Relaxed point defects in Ag2CuAsO4 (P1)

Each is one defect in a periodic cell, named by the atoms that it adds and removes. Nearby atoms may have rearranged, and its site needn't be the most stable one. Unless it was free, the lattice is the bulk crystal's, which may come from another functional.

O in place of one As atom (Ag16As7Cu8O33, charge -3), loosely relaxed in r2SCAN:
64
Lattice="-0.7898 -10.0898 0.0844 5.8917 0.6761 -8.587 4.4966 4.4229 8.5014" pbc="T T T"
As 5.007 -6.947 -6.472
As 5.444 -1.741 -6.458
O 3.91 -8.077 -5.817
O 4.527 -2.874 -5.586
O 6.103 -0.681 -5.282
O 5.807 -6.081 -5.243
Cu 4.721 -4.452 -4.498
Cu 4.684 0.786 -4.463
Ag 7.626 -2.227 -4.224
O 3.598 -5.4 -3.217
O 3.862 -0.372 -3.206
O 6.807 1.51 -3.219
O 6.206 -3.69 -3.076
As 2.331 -4.533 -2.429
O 1.091 -5.623 -2.17
As 2.7 0.372 -2.167
As 7.622 0.468 -2.136
Ag 4.326 -7.436 -2.043
As 7.233 -4.572 -2.033
Ag 4.74 -2.174 -1.887
O 1.797 -0.89 -1.488
O 6.333 -5.824 -1.322
O 3.043 -3.591 -1.199
O 6.445 -0.41 -1.235
O 8.591 1.402 -1.063
O 3.432 1.386 -1.018
O 7.953 -3.541 -0.885
Ag -0.024 -5.128 -0.081
Cu 1.782 -2.252 -0.066
Cu 6.696 -1.929 -0.079
Ag 4.367 -5.426 -0.03
Cu 7.11 2.908 -0.029
O 2.308 -5.755 0.363
Cu 1.489 -7.34 0.502
Ag 4.86 0.387 0.584
O 3.569 -1.61 0.922
O 5.762 -3.24 1.043
O 8.673 -1.459 0.989
O 8.962 3.559 0.968
O 0.218 -8.562 1.178
O 6.372 1.844 1.222
O 0.818 -3.238 1.308
As 4.596 -2.409 2.015
Ag 6.386 -5.166 2.065
Ag 7.18 -0.093 2.08
Ag 1.832 -5.093 2.412
O 3.676 0.896 2.408
Ag 2.032 -0.357 2.721
O 3.342 -6.648 2.876
O 3.722 -3.544 2.929
O 5.456 -1.415 3.105
Ag 6.998 2.564 3.335
O 4.488 -6.178 3.518
Cu 4.858 0.7 3.756
Ag 2.608 2.132 4.121
Ag 6.756 -2.819 4.401
Cu 3.598 -4.714 4.518
O 6.165 1.108 5.027
O 5.354 -4.307 5.506
O 2.736 -1.272 5.593
O 2.613 -5.968 5.654
Ag 4.317 1.969 6.428
Ag 3.927 -2.923 6.833
Ag 4.513 4.242 8.398
